Relaxed structures from a DFT study of a Si dangling bond (backed by three N) near the interface of Si3N4 on the polar faces of Al0.25Ga0.75N

They can include metastable forms and reference structures, such as a clean host or a free molecule. Learned potentials proposed many of the starting structures, and made any amorphous part.

A reaction's end (Al20Ga55H23N146Si50), relaxed in HSE06:
294
Lattice="11.4786 0 0 -0.4415 11.4701 0 -0.3003 -0.2072 23.7841" pbc="T T T"
H 7.299 10.314 0.029
N 10.199 1.202 0.482
N 0.041 6.632 0.543
N 9.174 4.41 0.685
N 6.993 1.981 0.808
N 3.833 2.716 0.84
N 0.752 3.524 0.845
N 6.091 5.027 0.771
N 10.565 9.682 0.836
N 4.306 11.077 0.779
N 8.307 7.373 0.928
N 5.246 8.042 0.923
N 2.126 8.901 0.853
N 1.638 0.417 0.965
N 3.102 5.807 0.97
N 7.473 10.421 1.016
Ga 8.745 2.499 1.251
Ga 10.143 7.859 1.342
Al 9.254 10.97 1.327
Ga 6.54 0.275 1.43
Ga 3.365 0.894 1.443
Al 0.407 1.679 1.364
Ga 5.689 3.192 1.404
Ga 10.953 4.873 1.402
Ga 7.835 5.574 1.449
Ga 1.79 7.052 1.382
Al 0.841 10.19 1.431
Ga 2.58 4.096 1.465
Al 4.766 6.269 1.461
Ga 3.903 9.33 1.504
Ga 6.989 8.632 1.553
N 9.23 10.938 3.244
N 0.36 1.757 3.28
N 8.795 2.516 3.26
N 10.966 4.847 3.315
N 10.105 7.841 3.302
N 0.864 10.076 3.338
N 6.53 0.205 3.378
N 3.497 0.955 3.39
N 5.665 3.322 3.363
N 2.578 4.054 3.412
N 7.828 5.547 3.373
N 4.83 6.329 3.381
N 1.736 7.113 3.379
N 3.901 9.321 3.428
N 6.951 8.613 3.461
Ga 1.69 0.447 3.923
Ga 10.101 1.243 3.949
Ga 7.001 2.013 3.934
Al 3.045 5.829 3.926
Ga 10.55 9.648 3.939
Ga 3.906 2.755 3.995
Ga 0.806 3.521 3.971
Ga 9.205 4.287 3.957
Al 6.091 5.055 3.982
Ga -0.03 6.608 3.999
Ga 8.333 7.341 3.985
Al 5.219 8.078 4.022
Al 2.142 8.854 4.005
Ga 7.456 10.435 3.977
Ga 4.348 11.143 4.042
N 1.699 0.46 5.897
N 10.1 1.226 5.901
N 6.992 1.957 5.907
N 3.899 2.749 5.936
N 0.778 3.543 5.926
N 9.256 4.299 5.907
N 6.111 5.042 5.867
N 3.004 5.842 5.854
N -0.028 6.558 5.949
N 8.339 7.359 5.921
N 5.197 8.128 5.901
N 2.169 8.851 5.905
N 10.539 9.65 5.889
N 7.427 10.454 5.929
N 4.373 11.128 5.992
Al 6.552 0.212 6.539
Ga 8.766 2.497 6.519
Ga 5.673 3.257 6.539
Ga 2.574 4.051 6.526
Al 10.987 4.801 6.529
Ga 7.878 5.557 6.505
Ga 4.778 6.319 6.522
Al 1.727 7.093 6.496
Ga 10.117 7.873 6.54
Ga 6.98 8.643 6.512
Al 3.899 9.364 6.531
Ga 3.457 0.963 6.569
Ga 0.389 1.736 6.561
Ga 0.836 10.145 6.553
Ga 9.215 10.915 6.55
N 6.543 0.215 8.443
N 10.997 4.789 8.425
N 7.832 5.551 8.44
N 1.733 7.094 8.386
N 3.928 9.327 8.421
N 3.429 0.998 8.531
N 0.422 1.697 8.531
N 8.762 2.5 8.461
N 5.637 3.282 8.497
N 2.617 4.006 8.487
N 4.832 6.313 8.481
N 10.11 7.909 8.48
N 6.951 8.624 8.456
N 0.851 10.188 8.526
N 9.216 10.912 8.502
Ga 9.204 4.308 9.034
Ga -0.033 6.603 9.028
Ga 8.319 7.357 9.023
Al 5.228 8.088 9.036
Ga 10.093 1.233 9.113
Ga 6.986 1.997 9.099
Al 3.903 2.756 9.108
Ga 0.849 3.512 9.132
Al 6.112 5.031 9.058
Ga 3.027 5.813 9.095
Ga 2.16 8.855 9.115
Ga 7.431 10.407 9.093
Ga 4.316 11.132 9.072
Al 1.723 0.451 9.171
Ga 10.564 9.691 9.197
N -0.011 6.644 10.95
N 8.348 7.378 10.931
N 5.217 8.082 10.924
N 3.909 2.762 11.007
N 9.203 4.311 10.959
N 6.134 4.998 10.953
N 2.97 5.84 11.042
N 4.272 11.045 11.012
N 1.692 0.448 11.092
N 10.073 1.292 11.056
N 7.043 1.98 11.07
N 0.826 3.491 11.126
N 2.184 8.805 11.084
N 7.435 10.409 11.057
N 10.562 9.752 11.216
Ga 10.981 4.865 11.52
Ga 6.47 0.167 11.602
Al 0.359 1.704 11.648
Al 8.793 2.577 11.582
Ga 5.674 3.227 11.637
Ga 7.867 5.617 11.589
Ga 4.788 6.269 11.564
Ga 10.103 7.896 11.61
Ga 6.988 8.592 11.573
Al 3.932 9.263 11.608
Ga 3.479 0.963 11.71
Al 1.675 7.071 11.681
Ga 2.608 4.054 11.781
Ga 9.136 11.024 11.76
Ga 0.947 10.115 11.872
H 0.244 1.495 13.226
H 3.703 1.117 13.291
N 6.102 0.03 13.436
N 8.955 2.943 13.388
N 10.823 5.199 13.442
N 8.092 5.76 13.502
N 5.015 6.102 13.463
N 9.993 7.809 13.502
N 6.981 8.268 13.459
N 1.396 7.156 13.554
N 4.06 8.687 13.563
N 5.571 3.142 13.746
N 2.949 4.279 13.656
N 9.025 0.003 13.817
N 1.573 9.83 13.823
H 0.003 4.531 13.87
Si 9.186 4.565 13.916
H 6.54 3.401 13.961
Si 8.398 7.404 14.015
H 4.266 9.62 13.954
Si -0.21 6.839 14.121
Si 5.49 7.611 14.051
Si 4.54 4.655 14.218
H 0.478 2.625 14.307
Si 2.385 8.346 14.32
H 9.321 10.978 14.368
Si 5.618 1.357 14.468
Si 6.961 11.198 14.501
Si 8.855 1.725 14.572
N 0.577 3.373 15.001
Si 2.183 3.908 15.125
Si 0.897 10.596 15.121
N 7.273 1.395 15.161
N 1.527 0.795 15.392
N 10.673 10.645 15.544
N 9.3 4.345 15.575
N 3.364 2.737 15.71
N 8.46 7.855 15.722
N 4.661 0.473 15.775
N 10.112 1.838 15.774
N 5.689 7.652 15.764
N 6.587 10.182 15.797
N -0.39 6.796 15.875
Si 10.659 3.45 16.027
N 4.643 4.845 15.951
N 2.807 8.045 16.012
Si -0.095 0.8 16.147
Si 3.023 1.178 16.153
H 9.127 5.126 16.189
H 6.758 4.546 16.346
N 1.923 5.257 16.25
Si 7.033 8.592 16.3
H 7.315 4.056 16.358
Si 9.801 7.585 16.757
Si 4.37 7.929 16.753
N 1.281 10.015 16.76
Si 5.266 10.869 16.785
Si 4.501 3.35 16.855
H 6.375 2.059 16.951
Si 0.478 5.753 17.014
Si 3.404 5.405 17.066
Si -0.367 10.195 17.164
N 4.24 9.576 17.384
N 11.079 4.206 17.48
Si 2.508 9.159 17.457
N 5.639 2.347 17.599
N 2.583 1.359 17.797
H 6.787 6.115 17.755
N 10.293 8.915 17.802
N -0.146 0.312 17.872
N 6.834 0.127 18.043
N 9.398 6.431 17.951
N 4.035 6.708 17.961
N 7.079 8.775 18.016
N 3.465 4.015 18.07
H 2.018 0.625 18.196
N 0.599 6.749 18.448
H 8.731 2.144 18.558
Si 7.929 6.007 18.674
Si 7.361 10.368 18.741
Si 2.66 2.731 18.809
Si 10.059 3.893 18.91
Si 5.886 1.28 19.022
N 9.647 2.212 18.988
N 8.348 4.435 19.204
Si 10.565 6.517 19.238
N 2.106 8.847 19.195
Si 10.361 0.687 19.286
N 8.971 10.677 19.364
Si 10.102 9.301 19.5
Si 6.5 8.129 19.579
Si 4.266 6.282 19.679
N 4.97 -0.065 19.823
N 1.291 3.03 19.84
Si 1.598 7.267 19.797
N 10.925 4.982 19.941
N 3.807 2.298 19.989
N 5.417 4.909 20.033
N 2.557 5.864 20.137
N 7.498 6.87 20.125
N 4.891 7.928 20.127
N 6.39 2.487 20.231
N 9.894 7.778 20.181
N 6.635 9.758 20.18
Si 7.099 4.056 20.301
N 2.133 0.321 20.371
N -0.03 9.892 20.448
Si 1.715 10.064 20.434
Si 1.119 4.66 20.477
Si 4.888 3.371 20.62
Si 3.765 0.735 20.665
Si 4.779 9.742 20.662
Si 1.123 1.6 20.92
N 10.985 0.935 21.01
H -0.387 10.704 20.964
Si 8.692 7.382 21.336
N 0.692 7.364 21.41
H 0.146 8.223 21.359
N 3.136 9.889 21.53
Si 7.259 10.096 21.777
N 8.369 0.281 22.029
N 7.345 4.324 22.04
N 0.769 4.829 22.191
N 9.543 6.033 22.225
N 8.203 8.753 22.189
H 7.564 0.83 22.346
N 4.064 0.941 22.342
N 4.505 3.645 22.276
N 5.528 10.15 22.264
Si 9.808 1.256 22.386
N 1.664 2.298 22.406
N 10.106 3.035 22.392
H 5.462 6.139 22.4
Si -0.17 6.24 22.503
Si 8.956 4.407 22.696
Si 5.761 4.749 22.8
Si 4.049 10.828 22.814
Si 3.419 2.413 22.904
Si 0.365 3.35 22.905
H 1.894 8.682 23.617
H 10.215 9.458 23.598
H 7.954 7.329 23.704
H 4.976 7.887 23.688

A reaction's end (Al20Ga55H23N146Si50), relaxed in HSE06:
294
Lattice="11.4786 0 0 -0.4415 11.4701 0 -0.3003 -0.2072 23.7841" pbc="T T T"
H 7.295 10.33 0.016
N 10.201 1.199 0.482
N 0.038 6.631 0.532
N 9.179 4.406 0.68
N 6.997 1.979 0.802
N 3.842 2.715 0.831
N 0.753 3.517 0.847
N 6.09 5.026 0.767
N 2.125 8.899 0.845
N 10.565 9.681 0.827
N 4.311 11.074 0.766
N 8.308 7.372 0.913
N 5.245 8.04 0.914
N 1.64 0.415 0.961
N 3.101 5.805 0.966
N 7.474 10.419 1.004
Ga 8.749 2.497 1.248
Ga 10.141 7.857 1.332
Al 9.253 10.968 1.321
Ga 6.541 0.273 1.424
Ga 3.369 0.892 1.432
Al 0.408 1.675 1.364
Ga 5.694 3.189 1.401
Ga 10.955 4.872 1.396
Ga 7.837 5.574 1.439
Ga 1.788 7.05 1.373
Al 0.841 10.188 1.425
Ga 2.584 4.091 1.458
Al 4.764 6.268 1.456
Ga 6.99 8.63 1.54
Ga 3.903 9.329 1.494
N 9.229 10.936 3.237
N 0.359 1.754 3.277
N 8.794 2.515 3.255
N 10.966 4.846 3.309
N 10.103 7.84 3.293
N 0.862 10.074 3.331
N 6.529 0.204 3.371
N 3.497 0.954 3.38
N 5.665 3.32 3.358
N 2.578 4.052 3.405
N 7.828 5.546 3.363
N 4.828 6.328 3.376
N 1.733 7.111 3.37
N 6.95 8.612 3.449
N 3.899 9.32 3.419
Ga 1.69 0.445 3.916
Ga 10.099 1.24 3.944
Ga 7 2.012 3.929
Al 3.042 5.828 3.918
Ga 10.547 9.646 3.932
Ga 3.906 2.753 3.988
Ga 0.805 3.52 3.965
Ga 9.204 4.287 3.951
Al 6.091 5.055 3.974
Ga -0.033 6.607 3.993
Ga 8.331 7.341 3.976
Al 5.218 8.078 4.013
Al 2.141 8.852 3.997
Ga 7.454 10.433 3.97
Ga 4.347 11.142 4.034
N 2.999 5.842 5.847
N 1.695 0.46 5.89
N 10.097 1.226 5.896
N 6.988 1.957 5.901
N 3.896 2.749 5.93
N 0.775 3.543 5.919
N 9.252 4.299 5.901
N 6.108 5.042 5.86
N -0.032 6.558 5.942
N 8.335 7.359 5.913
N 5.193 8.128 5.893
N 2.165 8.851 5.898
N 10.535 9.65 5.883
N 7.423 10.453 5.921
N 4.37 11.128 5.985
Al 6.548 0.212 6.532
Ga 8.762 2.498 6.513
Ga 5.669 3.258 6.533
Ga 2.57 4.05 6.52
Al 10.983 4.8 6.523
Ga 7.874 5.557 6.499
Ga 4.774 6.319 6.514
Al 1.722 7.092 6.489
Ga 10.112 7.872 6.533
Ga 6.976 8.643 6.505
Al 3.896 9.363 6.522
Ga 0.832 10.145 6.545
Ga 9.21 10.915 6.544
Ga 3.454 0.963 6.562
Ga 0.385 1.736 6.555
N 6.537 0.216 8.437
N 10.99 4.788 8.418
N 7.826 5.552 8.435
N 1.725 7.093 8.38
N 6.945 8.625 8.45
N 3.923 9.327 8.413
N 3.423 1 8.523
N 0.415 1.699 8.525
N 8.756 2.501 8.454
N 5.631 3.284 8.491
N 2.61 4.006 8.481
N 4.826 6.314 8.474
N 10.102 7.909 8.474
N 0.844 10.189 8.517
N 9.209 10.913 8.495
Ga 9.198 4.309 9.03
Ga -0.041 6.601 9.022
Ga 8.311 7.358 9.019
Al 5.222 8.088 9.029
Ga 10.086 1.234 9.107
Ga 6.98 2 9.093
Al 3.897 2.757 9.101
Ga 0.842 3.514 9.128
Al 6.105 5.032 9.054
Ga 3.021 5.813 9.088
Ga 2.153 8.857 9.105
Ga 7.425 10.407 9.088
Ga 4.31 11.133 9.062
Al 1.716 0.452 9.162
Ga 10.557 9.692 9.189
N 6.124 5.001 10.949
N -0.024 6.64 10.945
N 8.337 7.379 10.928
N 5.21 8.083 10.918
N 10.064 1.294 11.05
N 3.902 2.764 11.001
N 9.193 4.312 10.954
N 2.962 5.841 11.035
N 4.263 11.047 11.002
N 1.683 0.451 11.081
N 7.036 1.984 11.064
N 0.817 3.495 11.126
N 2.175 8.807 11.072
N 7.425 10.41 11.053
N 10.552 9.753 11.207
Ga 10.967 4.864 11.525
Ga 6.46 0.172 11.591
Al 0.351 1.704 11.641
Al 8.786 2.578 11.58
Ga 5.665 3.231 11.633
Ga 7.859 5.617 11.585
Ga 4.778 6.271 11.562
Ga 10.093 7.898 11.603
Ga 6.979 8.593 11.571
Al 3.924 9.265 11.595
Ga 3.469 0.965 11.703
Al 1.663 7.072 11.665
Ga 2.602 4.056 11.777
Ga 9.128 11.027 11.753
Ga 0.937 10.12 11.859
H 0.235 1.488 13.218
H 3.683 1.12 13.284
N 6.088 0.047 13.424
N 8.951 2.942 13.387
N 10.797 5.199 13.453
N 8.074 5.758 13.502
N 4.999 6.106 13.463
N 1.38 7.163 13.531
N 9.98 7.809 13.494
N 6.971 8.268 13.461
N 4.052 8.694 13.548
N 5.563 3.15 13.747
N 2.942 4.276 13.653
N 9.015 0.008 13.809
N 1.559 9.843 13.802
H -0.02 4.531 13.877
Si 9.158 4.562 13.933
H 4.255 9.626 13.94
H 6.533 3.409 13.957
Si 8.389 7.399 14.012
Si 5.478 7.614 14.05
Si -0.22 6.841 14.109
Si 4.533 4.66 14.227
H 0.429 2.627 14.297
Si 2.366 8.359 14.29
H 9.308 10.981 14.362
Si 5.611 1.369 14.466
Si 6.947 11.21 14.483
Si 8.845 1.728 14.574
N 0.54 3.372 14.993
Si 2.155 3.893 15.108
Si 0.894 10.606 15.109
N 7.263 1.401 15.155
N 1.525 0.806 15.386
N 10.671 10.651 15.535
N 9.215 4.315 15.601
N 3.361 2.752 15.709
N 8.455 7.841 15.722
N 4.659 0.486 15.775
N 10.097 1.831 15.781
N 5.675 7.658 15.771
N 6.566 10.189 15.767
N -0.392 6.794 15.859
Si 10.62 3.45 16.034
N 4.668 4.864 15.968
N 2.776 8.066 15.971
Si -0.097 0.804 16.146
Si 3.023 1.189 16.146
H 9.04 5.101 16.209
N 1.907 5.246 16.215
Si 7.034 8.615 16.279
Si 4.317 7.935 16.713
N 1.281 10.023 16.747
Si 9.809 7.582 16.752
Si 5.263 10.871 16.777
H 6.4 2.088 16.931
Si 4.51 3.367 16.853
Si 0.476 5.752 16.999
Si 3.366 5.4 17.053
Si -0.366 10.193 17.151
N 4.231 9.572 17.367
N 11.088 4.197 17.476
H 7.158 5.645 17.502
Si 2.495 9.16 17.456
N 5.67 2.383 17.585
N 2.583 1.359 17.79
N 10.301 8.912 17.795
N -0.133 0.302 17.868
N 6.841 0.137 18.031
N 9.484 6.412 17.952
H 6.285 6.639 17.952
N 3.843 6.748 17.958
N 7.135 8.828 17.982
N 3.455 4.018 18.064
H 2.018 0.622 18.183
H 5.688 7.008 18.224
N 0.645 6.754 18.428
H 8.771 2.154 18.613
Si 8.055 5.896 18.652
Si 7.378 10.386 18.736
Si 2.666 2.726 18.804
Si 10.146 3.861 18.948
Si 5.894 1.291 19.008
N 9.708 2.193 18.998
Si 10.629 6.523 19.244
N 2.108 8.858 19.194
Si 10.394 0.665 19.295
N 8.457 4.388 19.306
N 8.987 10.676 19.375
Si 6.51 8.103 19.492
Si 10.112 9.296 19.495
Si 4.242 6.283 19.682
N 4.987 -0.068 19.809
Si 1.627 7.267 19.784
N 1.311 3.025 19.853
N 11 4.989 19.941
N 3.838 2.29 19.961
N 5.425 4.914 19.997
N 7.519 6.833 20.025
N 4.902 7.926 20.106
N 6.408 2.491 20.223
N 2.57 5.857 20.176
N 9.911 7.77 20.172
N 6.644 9.733 20.155
Si 7.133 4.046 20.318
N 2.148 0.322 20.367
N -0.021 9.888 20.45
Si 1.723 10.066 20.435
Si 1.166 4.66 20.504
Si 4.903 3.379 20.597
Si 4.799 9.727 20.645
Si 3.784 0.732 20.653
Si 1.14 1.592 20.929
N 11.008 0.919 21.025
H -0.383 10.69 20.978
Si 8.688 7.345 21.29
H 0.156 8.216 21.346
N 0.701 7.356 21.395
N 3.149 9.886 21.521
Si 7.264 10.06 21.755
N 8.39 0.245 22.031
N 7.344 4.323 22.05
N 0.786 4.824 22.21
N 9.549 6.011 22.198
N 8.181 8.695 22.16
N 4.082 0.941 22.33
N 4.51 3.647 22.256
N 5.54 10.139 22.25
H 7.586 0.781 22.374
Si 9.82 1.238 22.386
N 1.679 2.294 22.411
N 10.113 3.023 22.387
H 5.465 6.136 22.389
Si -0.166 6.232 22.491
Si 8.963 4.396 22.691
Si 5.761 4.748 22.799
Si 4.062 10.823 22.799
Si 3.434 2.411 22.895
Si 0.373 3.342 22.908
H 1.894 8.682 23.61
H 10.223 9.457 23.589
H 7.957 7.335 23.687
H 4.975 7.883 23.679
